Relaxed structures: Hg0.6875Zn0.1875Cd0.125S0.1875Te0.8125/Hg0.375Cd0.625Se0.5625Te0.4375 on CdTe(001)

Each layer is strained to the substrate's lattice, and an alloy is one quasirandom cell.

Bulk Hg0.6875Zn0.1875Cd0.125S0.1875Te0.8125, strained in its (001) plane (2 Cd, 11 Hg, 3 S, 13 Te and 3 Zn atoms), relaxed in r2SCAN+rVV10:
32
Lattice="9.232 0 0 0 9.232 0 0 0 12.0505" pbc="T T T"
Cd 9.169 4.824 0.551
Hg 9.147 9.07 0.614
Hg 4.707 4.691 0.84
Hg 4.698 9.162 0.827
Te 2.226 4.624 2.218
Te 2.235 9.214 2.239
Te 7.052 4.746 2.411
Te 7.016 9.088 2.443
Hg 2.067 6.911 3.847
Hg 2.088 2.307 3.852
Cd 7.11 2.311 3.861
Zn 7.17 6.902 3.944
Te 4.728 6.916 5.107
Te 4.611 2.313 5.242
S 9.197 2.309 5.327
S 9.088 6.918 5.274
Hg 9.111 4.615 6.648
Hg 9.114 9.228 6.633
Hg 4.711 4.684 6.781
Hg 4.703 9.162 6.758
Te 2.252 0.001 8.178
Te 2.252 4.613 8.187
Te 6.96 9.208 8.447
Te 6.965 4.641 8.469
Hg 2.163 6.928 9.743
Hg 2.335 2.302 9.812
Zn 6.948 2.296 9.781
Zn 7.118 6.942 9.902
Te 4.719 6.924 11.165
S 9.102 6.936 11.154
Te 4.753 2.309 11.297
Te 9.123 2.313 11.255

A superlattice of the two layers (19 Cd, 25 Hg, 5 S, 14 Se, 29 Te and 4 Zn atoms), relaxed in r2SCAN:
96
Lattice="9.232 0 0 0 9.232 0 0 0 36.0069" pbc="T T T"
Hg 9.207 0.036 0.612
Cd 0.031 4.498 0.627
Hg 4.691 0.077 0.794
Hg 4.665 4.553 0.854
Te 2.266 0.095 2.282
Te 2.262 4.539 2.339
Te 7.048 4.69 2.378
Te 7.022 9.157 2.394
Hg 2.057 6.956 3.752
Cd 7.107 2.316 3.922
Zn 7.171 6.912 3.869
Hg 2.158 2.294 4.078
Te 4.744 6.924 5.073
S 9.085 6.927 5.223
Te 4.668 2.308 5.393
S 9.188 2.308 5.407
Hg 9.128 4.663 6.677
Hg 9.127 9.186 6.672
Hg 4.725 4.757 6.829
Hg 4.722 9.093 6.823
Te 2.264 4.632 8.234
Te 2.264 9.218 8.228
Te 6.983 4.66 8.512
Te 6.98 9.195 8.5
Zn 6.952 2.301 9.819
Hg 2.165 6.929 9.831
Hg 2.34 2.306 9.857
Zn 7.123 6.942 9.972
Te 4.733 6.93 11.241
S 9.1 6.94 11.225
Te 4.763 2.305 11.349
Te 9.125 2.309 11.307
Cd 9.141 4.822 12.662
Hg 9.144 9.073 12.747
Hg 4.746 4.684 12.959
Hg 4.718 9.169 12.966
Te 2.23 4.658 14.278
Te 2.239 9.191 14.354
Te 7.062 4.747 14.568
Te 7.026 9.082 14.601
Hg 2.063 2.338 15.864
Cd 7.125 2.305 16.034
Hg 2.118 6.889 15.995
Zn 7.158 6.901 16.135
Te 4.564 2.332 17.288
Te 4.708 6.892 17.326
S 9.126 6.899 17.433
S 0.018 2.336 17.454
Cd 9.207 4.615 18.709
Cd 4.503 0.009 18.836
Hg 9.219 0.017 18.797
Cd 4.601 4.596 18.949
Se 2.25 0.013 20.247
Se 6.961 4.548 20.239
Se 2.234 4.606 20.198
Te 6.897 0.041 20.349
Hg 2.275 6.903 21.639
Hg 2.289 2.335 21.66
Cd 6.935 6.771 21.672
Cd 6.92 2.441 21.881
Se 4.563 2.343 23.2
Se 0.029 2.356 23.191
Te 4.588 6.884 23.235
Te 0.003 6.905 23.274
Hg 4.592 0.084 24.726
Hg 9.223 0.138 24.69
Hg 0.044 4.513 24.792
Cd 4.475 4.5 24.786
Te 2.276 0.043 26.339
Te 6.927 0.052 26.335
Se 2.281 4.569 26.312
Te 6.893 4.572 26.314
Cd 2.196 6.809 27.766
Cd 2.281 2.42 27.883
Cd 7.03 6.917 27.886
Cd 6.942 2.324 28.009
Se 0.035 2.354 29.343
Se 4.573 2.355 29.297
Te 4.572 6.889 29.317
Se 0.036 6.881 29.356
Cd 4.471 0.114 30.712
Hg 0.082 0.019 30.762
Cd 0.021 4.598 30.806
Cd 4.602 4.513 30.856
Te 6.889 0.049 32.2
Se 6.933 4.546 32.201
Se 2.307 4.557 32.235
Se 2.313 0.06 32.259
Cd 6.902 6.819 33.583
Hg 2.381 6.918 33.576
Hg 2.367 2.329 33.784
Cd 6.915 2.394 33.792
Se 0.004 2.305 35.147
Te 0.022 6.881 35.119
Te 4.634 6.909 35.248
Se 4.651 2.334 35.268
